Relaxed structures from a DFT study of the Si vacancy at the Si core of the Lomer edge dislocation in SiC (F-43m)

They can include metastable forms and reference structures, such as a clean host or a free molecule. Learned potentials proposed many of the starting structures, and made any amorphous part.

The defect in the perfect supercell (C288Si287, charge -1, net moment 1 μB), relaxed in r2SCAN:
575
Lattice="16.0065 -15.0911 0 16.0065 15.0911 0 0 0 12.3218" pbc="T T T"
C 16.007 -13.205 0
Si 17.784 -12.576 0.001
C 12.445 -10.696 -0.001
C 17.777 -10.693 0.001
Si 14.223 -10.063 0
Si 19.553 -10.065 0.004
C 8.891 -8.181 -0.001
C 14.22 -8.176 0
C 19.539 -8.184 0.005
Si 21.309 -7.559 0.008
Si 10.668 -7.548 0
Si 15.998 -7.547 0.001
C 10.668 -5.66 0
C 15.999 -5.66 0
Si 7.115 -5.031 0
Si 12.446 -5.028 0
C 7.116 -3.143 0
C 12.447 -3.14 0
C 28.48 -3.135 0.001
Si 3.563 -2.514 0.001
Si 8.893 -2.511 0
Si 14.226 -2.511 -0.001
C 3.562 -0.627 0.001
C 8.893 -0.622 0.001
C 14.226 -0.623 0.001
C 30.243 -0.627 0
Si 0.006 0.002 0
Si 5.339 0.004 0.001
Si 10.67 0.01 0.001
Si 16.005 0.002 -0.001
C 5.337 1.892 0.002
C 10.668 1.899 0.003
C 16.005 1.889 0.001
Si 7.114 2.526 0.003
Si 12.447 2.527 0.003
Si 17.785 2.513 -0.001
C 7.112 4.416 0.002
C 12.446 4.416 0.003
C 17.785 4.4 0
Si 14.227 5.038 0.003
Si 19.564 5.025 -0.001
Si 8.89 5.053 0.002
C 8.892 6.943 0.011
C 14.229 6.923 0.003
C 19.565 6.912 0
Si 16.009 7.548 0.001
Si 21.343 7.54 0
C 16.015 9.434 0.001
C 21.344 9.429 0
Si 17.792 10.061 0.001
C 17.793 11.948 0.001
Si 14.245 12.581 0.001
Si 15.117 -12.577 1.54
C 15.113 -10.691 1.541
C 20.449 -10.689 1.543
Si 11.557 -10.066 1.539
Si 16.89 -10.062 1.542
C 11.556 -8.178 1.54
C 16.885 -8.176 1.542
C 22.227 -8.173 1.542
Si 13.333 -7.546 1.54
Si 18.662 -7.549 1.544
C 8.003 -5.662 1.54
C 13.334 -5.658 1.54
C 18.669 -5.664 1.538
C 24.024 -5.672 1.54
Si 9.78 -5.029 1.54
Si 15.112 -5.029 1.54
Si 20.449 -5.039 1.533
Si 25.79 -5.02 1.481
C 20.46 -3.158 1.527
C 25.801 -3.15 1.536
C 4.451 -3.145 1.541
C 9.781 -3.141 1.54
C 15.115 -3.141 1.539
Si 22.252 -2.571 1.508
Si 6.228 -2.514 1.541
Si 11.558 -2.509 1.54
Si 16.895 -2.515 1.537
Si 27.579 -2.517 1.537
C 22.246 -0.671 1.517
C 0.894 -0.628 1.54
C 6.227 -0.626 1.541
C 11.558 -0.621 1.542
C 16.895 -0.628 1.538
C 27.573 -0.634 1.538
Si 2.672 0.001 1.541
Si 8.004 0.007 1.542
Si 13.336 0.008 1.541
Si 18.676 -0.005 1.535
Si 24.023 -0.04 1.522
Si 29.35 -0.002 1.539
C 2.668 1.887 1.541
C 8.002 1.895 1.542
C 13.335 1.897 1.543
C 18.675 1.882 1.538
C 24.016 1.857 1.53
C 29.346 1.884 1.539
Si 4.446 2.517 1.542
Si 9.779 2.529 1.543
Si 15.115 2.52 1.541
Si 20.456 2.504 1.535
Si 25.789 2.501 1.536
C 9.775 4.418 1.545
C 15.115 4.407 1.543
C 20.454 4.392 1.538
C 25.787 4.39 1.538
Si 6.221 5.034 1.545
Si 16.895 5.031 1.541
Si 22.233 5.019 1.538
Si 11.549 5.06 1.534
C 16.896 6.917 1.542
C 22.232 6.909 1.539
C 11.545 6.962 1.522
Si 18.676 7.543 1.541
Si 24.009 7.541 1.539
Si 13.335 7.558 1.537
C 13.338 9.441 1.534
C 18.678 9.43 1.541
Si 15.121 10.065 1.538
Si 20.456 10.059 1.541
C 15.127 11.95 1.541
Si 16.904 12.577 1.541
Si 8.007 7.542 1.558
C 16.007 -13.205 3.08
Si 17.785 -12.575 3.081
C 12.447 -10.692 3.08
C 17.782 -10.689 3.081
Si 14.224 -10.061 3.081
Si 19.56 -10.06 3.083
C 8.891 -8.18 3.079
C 14.222 -8.174 3.081
C 19.559 -8.175 3.082
Si 10.668 -7.547 3.08
Si 15.999 -7.545 3.081
Si 21.339 -7.548 3.082
C 10.668 -5.659 3.08
C 16.001 -5.658 3.079
C 21.345 -5.663 3.072
Si 7.115 -5.032 3.08
Si 12.445 -5.027 3.08
Si 17.782 -5.032 3.077
Si 23.127 -5.036 3.072
C 23.129 -3.157 3.067
C 7.116 -3.144 3.081
C 12.447 -3.138 3.081
C 17.787 -3.145 3.075
C 28.462 -3.143 3.079
Si 3.562 -2.516 3.081
Si 8.893 -2.511 3.081
Si 14.225 -2.509 3.08
Si 19.569 -2.522 3.07
Si 24.907 -2.526 3.072
C 3.56 -0.629 3.081
C 8.892 -0.623 3.082
C 14.225 -0.621 3.081
C 19.568 -0.637 3.072
C 24.906 -0.642 3.074
C 30.239 -0.629 3.08
Si 0.004 0 3.08
Si 5.338 0.002 3.082
Si 10.669 0.01 3.083
Si 16.005 0.003 3.079
Si 21.352 -0.023 3.065
Si 26.682 -0.006 3.077
C 5.335 1.888 3.083
C 10.667 1.898 3.085
C 16.004 1.89 3.081
C 21.348 1.867 3.071
C 26.679 1.88 3.078
Si 7.113 2.52 3.084
Si 12.443 2.532 3.081
Si 17.785 2.513 3.079
Si 23.126 2.496 3.072
Si 28.456 2.512 3.079
C 7.111 4.405 3.085
C 12.439 4.424 3.08
C 17.784 4.4 3.081
C 23.123 4.386 3.076
Si 8.889 5.035 3.091
Si 14.222 5.04 3.082
Si 19.564 5.024 3.079
Si 24.899 5.022 3.078
C 8.891 6.917 3.097
C 14.221 6.926 3.081
C 19.564 6.912 3.081
Si 16.003 7.548 3.081
Si 21.343 7.539 3.08
Si 10.665 7.558 3.079
C 10.671 9.438 3.051
C 16.006 9.434 3.08
C 21.344 9.428 3.081
Si 12.45 10.065 3.075
Si 17.787 10.06 3.081
C 17.79 11.947 3.081
Si 14.234 12.577 3.08
Si 15.117 -12.576 4.62
C 15.115 -10.689 4.621
C 20.45 -10.688 4.623
Si 11.558 -10.063 4.62
Si 16.893 -10.06 4.621
C 11.556 -8.176 4.62
C 16.891 -8.173 4.621
C 22.228 -8.173 4.625
Si 13.333 -7.544 4.62
Si 18.67 -7.545 4.621
Si 24.006 -7.544 4.634
C 8.003 -5.662 4.62
C 13.333 -5.657 4.619
C 18.672 -5.659 4.616
C 24.011 -5.662 4.618
Si 9.78 -5.029 4.621
Si 15.111 -5.027 4.618
Si 20.453 -5.033 4.612
Si 25.788 -5.028 4.621
C 4.45 -3.146 4.621
C 9.781 -3.14 4.621
C 15.115 -3.14 4.618
C 20.456 -3.148 4.612
C 25.794 -3.147 4.617
Si 6.227 -2.514 4.621
Si 11.558 -2.508 4.622
Si 16.896 -2.514 4.616
Si 22.236 -2.522 4.607
Si 27.573 -2.517 4.619
C 0.893 -0.629 4.62
C 6.227 -0.627 4.622
C 11.557 -0.618 4.624
C 16.897 -0.628 4.617
C 22.237 -0.639 4.612
C 27.571 -0.631 4.619
Si 2.671 0.001 4.621
Si 8.003 0.006 4.623
Si 13.335 0.012 4.622
Si 18.678 -0.004 4.614
Si 24.016 -0.011 4.615
Si 29.349 -0.001 4.62
C 2.668 1.887 4.622
C 8.002 1.893 4.625
C 13.332 1.903 4.625
C 18.677 1.882 4.617
C 24.014 1.875 4.617
C 29.346 1.885 4.62
Si 4.446 2.517 4.623
Si 9.778 2.526 4.628
Si 15.114 2.522 4.622
Si 20.458 2.503 4.615
Si 25.79 2.509 4.619
C 9.776 4.412 4.633
C 15.111 4.409 4.624
C 20.455 4.391 4.618
C 25.788 4.396 4.619
Si 6.221 5.033 4.625
Si 11.552 5.047 4.629
Si 16.893 5.031 4.621
Si 22.234 5.018 4.619
C 11.55 6.933 4.63
C 16.892 6.918 4.622
C 22.233 6.907 4.62
Si 18.674 7.542 4.621
Si 24.01 7.541 4.62
Si 13.332 7.553 4.625
C 13.334 9.438 4.622
C 18.676 9.43 4.621
Si 15.116 10.063 4.621
Si 20.455 10.058 4.62
C 15.122 11.948 4.62
Si 16.901 12.576 4.62
C 23.125 -3.146 6.149
C 16.008 -13.204 6.161
Si 17.785 -12.575 6.162
C 12.447 -10.692 6.16
C 17.782 -10.688 6.162
Si 14.225 -10.061 6.16
Si 19.56 -10.059 6.163
C 8.891 -8.18 6.161
C 14.222 -8.174 6.16
C 19.559 -8.173 6.162
Si 10.668 -7.547 6.161
Si 15.999 -7.544 6.159
Si 21.338 -7.544 6.163
C 10.668 -5.659 6.161
C 15.998 -5.657 6.156
C 21.341 -5.658 6.155
Si 7.115 -5.032 6.161
Si 12.446 -5.027 6.16
Si 17.776 -5.03 6.153
Si 23.121 -5.026 6.154
C 7.116 -3.143 6.161
C 12.448 -3.139 6.161
C 17.784 -3.144 6.156
C 28.462 -3.141 6.16
Si 3.562 -2.515 6.16
Si 8.893 -2.51 6.162
Si 14.226 -2.51 6.159
Si 19.564 -2.518 6.153
Si 24.905 -2.521 6.156
C 3.561 -0.628 6.161
C 8.893 -0.622 6.164
C 14.226 -0.621 6.16
C 19.566 -0.633 6.156
C 24.905 -0.638 6.158
C 30.239 -0.628 6.16
Si 0.004 0.001 6.16
Si 5.338 0.003 6.162
Si 10.669 0.013 6.167
Si 16.006 0.003 6.159
Si 21.347 -0.01 6.155
Si 26.682 -0.004 6.159
C 5.336 1.89 6.163
C 10.665 1.905 6.172
C 16.005 1.89 6.16
C 21.346 1.876 6.158
C 26.68 1.881 6.159
Si 7.113 2.523 6.165
Si 12.443 2.534 6.169
Si 17.786 2.513 6.159
Si 23.126 2.499 6.161
Si 28.456 2.513 6.16
C 7.11 4.409 6.168
C 12.437 4.427 6.176
C 17.785 4.4 6.16
C 23.123 4.389 6.161
Si 8.886 5.046 6.175
Si 14.221 5.041 6.167
Si 19.565 5.023 6.159
Si 24.899 5.023 6.16
C 8.885 6.929 6.183
C 14.219 6.926 6.169
C 19.565 6.911 6.16
Si 16.002 7.548 6.164
Si 21.343 7.539 6.16
Si 10.662 7.562 6.181
C 10.668 9.442 6.196
C 16.006 9.434 6.162
C 21.345 9.428 6.16
Si 12.449 10.066 6.168
Si 17.787 10.06 6.161
C 17.791 11.947 6.16
Si 14.235 12.578 6.16
Si 15.117 -12.576 7.701
C 15.114 -10.69 7.701
C 20.45 -10.685 7.704
Si 11.557 -10.065 7.701
Si 16.891 -10.06 7.701
C 11.556 -8.177 7.701
C 16.886 -8.175 7.699
C 22.224 -8.165 7.708
Si 13.333 -7.546 7.7
Si 18.662 -7.545 7.698
Si 24 -7.524 7.724
C 8.003 -5.661 7.701
C 13.333 -5.658 7.7
C 18.657 -5.66 7.69
C 24.011 -5.648 7.696
Si 9.78 -5.029 7.701
Si 15.111 -5.028 7.698
Si 20.432 -5.03 7.684
C 4.451 -3.144 7.701
C 9.782 -3.141 7.702
C 15.115 -3.141 7.699
C 20.453 -3.147 7.694
C 25.799 -3.143 7.696
Si 6.228 -2.513 7.702
Si 11.559 -2.509 7.702
Si 16.894 -2.515 7.697
Si 22.237 -2.529 7.69
Si 27.58 -2.514 7.7
C 0.895 -0.627 7.7
C 6.228 -0.624 7.702
C 11.559 -0.62 7.704
C 16.895 -0.628 7.699
C 22.236 -0.642 7.698
C 27.573 -0.631 7.699
Si 2.672 0.002 7.701
Si 8.004 0.01 7.704
Si 13.337 0.009 7.702
Si 18.676 -0.004 7.697
Si 24.021 -0.03 7.708
Si 29.351 0 7.7
C 2.669 1.889 7.702
C 8.002 1.899 7.707
C 13.336 1.897 7.704
C 18.675 1.883 7.699
C 24.016 1.863 7.705
C 29.346 1.885 7.7
Si 4.447 2.52 7.703
Si 9.775 2.542 7.715
Si 15.116 2.52 7.702
Si 20.456 2.505 7.699
Si 25.79 2.504 7.701
C 9.768 4.442 7.728
C 15.115 4.407 7.703
C 20.454 4.393 7.7
C 25.787 4.393 7.701
Si 6.22 5.041 7.707
Si 16.896 5.03 7.701
Si 22.233 5.02 7.701
Si 11.547 5.067 7.724
C 16.896 6.917 7.701
C 22.232 6.909 7.701
C 11.536 6.968 7.741
Si 18.676 7.543 7.7
Si 24.009 7.541 7.701
Si 13.331 7.56 7.714
C 13.337 9.442 7.71
C 18.678 9.43 7.7
Si 15.122 10.066 7.704
Si 20.457 10.059 7.7
C 15.128 11.951 7.698
Si 16.905 12.578 7.699
Si 25.786 -5.011 7.763
C 16.008 -13.204 9.241
Si 17.785 -12.575 9.242
C 12.446 -10.695 9.241
C 17.78 -10.69 9.242
Si 14.223 -10.063 9.241
Si 19.556 -10.06 9.243
C 8.891 -8.181 9.241
C 14.221 -8.176 9.241
C 19.545 -8.177 9.24
Si 10.668 -7.548 9.241
Si 15.998 -7.546 9.24
Si 21.317 -7.547 9.24
C 10.668 -5.66 9.241
C 15.997 -5.659 9.239
C 21.292 -5.668 9.225
Si 7.115 -5.031 9.241
Si 12.446 -5.028 9.241
Si 17.775 -5.033 9.236
Si 23.059 -5.045 9.198
C 23.131 -3.164 9.232
C 7.116 -3.143 9.242
C 12.447 -3.14 9.241
C 17.783 -3.146 9.238
C 28.483 -3.133 9.236
Si 3.564 -2.514 9.241
Si 8.893 -2.51 9.242
Si 14.226 -2.511 9.24
Si 19.563 -2.521 9.236
C 3.562 -0.626 9.242
C 8.893 -0.621 9.243
C 14.226 -0.623 9.241
C 19.564 -0.636 9.238
C 30.244 -0.625 9.239
Si 0.007 0.003 9.241
Si 5.34 0.006 9.243
Si 10.67 0.011 9.244
Si 16.006 0.002 9.24
Si 21.346 -0.017 9.239
Si 26.683 -0.017 9.242
C 5.338 1.895 9.244
C 10.668 1.901 9.247
C 16.006 1.889 9.241
C 21.345 1.872 9.24
C 26.678 1.872 9.241
Si 7.115 2.531 9.246
Si 12.447 2.529 9.245
Si 17.785 2.513 9.24
Si 23.124 2.498 9.242
Si 28.455 2.509 9.241
C 12.446 4.417 9.248
C 17.785 4.4 9.241
C 23.122 4.388 9.241
Si 14.227 5.038 9.244
Si 19.565 5.025 9.241
Si 24.898 5.022 9.241
C 14.229 6.923 9.245
C 19.565 6.913 9.241
Si 16.009 7.548 9.242
Si 21.343 7.541 9.241
C 16.015 9.434 9.24
C 21.345 9.429 9.241
Si 17.793 10.061 9.24
C 17.793 11.948 9.24
Si 14.247 12.583 9.238
Si 24.929 -2.588 9.257
C 24.917 -0.682 9.256
C 7.11 4.423 9.25
Si 8.874 5.088 9.278
C 8.854 7.017 9.312
Si 10.645 7.619 9.306
Si 12.469 10.084 9.26
C 10.644 9.541 9.419
Si 15.116 -12.578 10.781
C 15.112 -10.692 10.782
C 20.448 -10.685 10.786
Si 11.556 -10.067 10.781
Si 16.889 -10.063 10.782
C 11.556 -8.178 10.781
C 16.884 -8.177 10.782
C 22.191 -8.161 10.788
Si 18.659 -7.55 10.782
Si 13.333 -7.547 10.781
C 8.003 -5.662 10.781
C 13.334 -5.659 10.781
C 18.657 -5.664 10.778
Si 9.78 -5.029 10.781
Si 15.111 -5.03 10.78
Si 20.431 -5.04 10.774
C 26.24 -4.871 10.782
C 25.871 -3.342 10.774
C 20.453 -3.156 10.774
C 4.451 -3.144 10.782
C 9.781 -3.141 10.782
C 15.114 -3.142 10.78
Si 22.241 -2.553 10.77
Si 6.228 -2.513 10.782
Si 11.559 -2.509 10.782
Si 16.894 -2.516 10.779
Si 27.601 -2.532 10.777
C 22.238 -0.659 10.777
C 0.896 -0.626 10.781
C 6.228 -0.624 10.783
C 11.559 -0.621 10.783
C 16.895 -0.629 10.78
C 27.574 -0.643 10.779
Si 2.673 0.002 10.782
Si 8.004 0.009 10.783
Si 13.337 0.008 10.782
Si 18.675 -0.005 10.778
Si 24.018 -0.035 10.778
Si 29.353 -0.005 10.78
C 2.669 1.889 10.782
C 8.003 1.898 10.785
C 13.336 1.896 10.784
C 18.674 1.882 10.78
C 24.013 1.86 10.779
C 29.345 1.881 10.78
Si 4.446 2.52 10.784
Si 9.779 2.533 10.785
Si 15.116 2.52 10.782
Si 20.455 2.505 10.78
Si 25.788 2.5 10.78
C 9.778 4.424 10.79
C 15.116 4.406 10.784
C 20.454 4.393 10.781
C 25.786 4.39 10.781
Si 6.218 5.044 10.786
Si 11.557 5.048 10.787
Si 16.896 5.031 10.782
Si 22.232 5.02 10.781
C 11.564 6.932 10.788
C 16.898 6.918 10.782
C 22.232 6.909 10.781
Si 18.677 7.544 10.781
Si 24.009 7.541 10.781
Si 13.345 7.555 10.785
C 13.363 9.441 10.782
C 18.679 9.431 10.781
Si 15.135 10.065 10.781
Si 20.457 10.059 10.781
C 15.131 11.951 10.781
Si 16.907 12.579 10.781
Si 23.918 -7.421 10.885
C 10.643 9.532 12.146
C 21.312 -5.685 12.308
Si 23.128 -5.197 12.273
Si 17.777 -5.034 12.32
C 23.155 -3.255 12.265
C 17.783 -3.147 12.318
Si 24.932 -2.608 12.288
Si 19.565 -2.524 12.314
C 24.915 -0.694 12.297
C 19.565 -0.638 12.317
Si 21.348 -0.021 12.312
Si 26.682 -0.022 12.316
C 21.345 1.869 12.318
C 26.676 1.869 12.319
Si 23.124 2.496 12.317
Si 28.454 2.507 12.32
C 23.121 4.387 12.32
Si 24.898 5.021 12.32
Si 10.655 7.602 12.283
Si 12.467 10.08 12.303
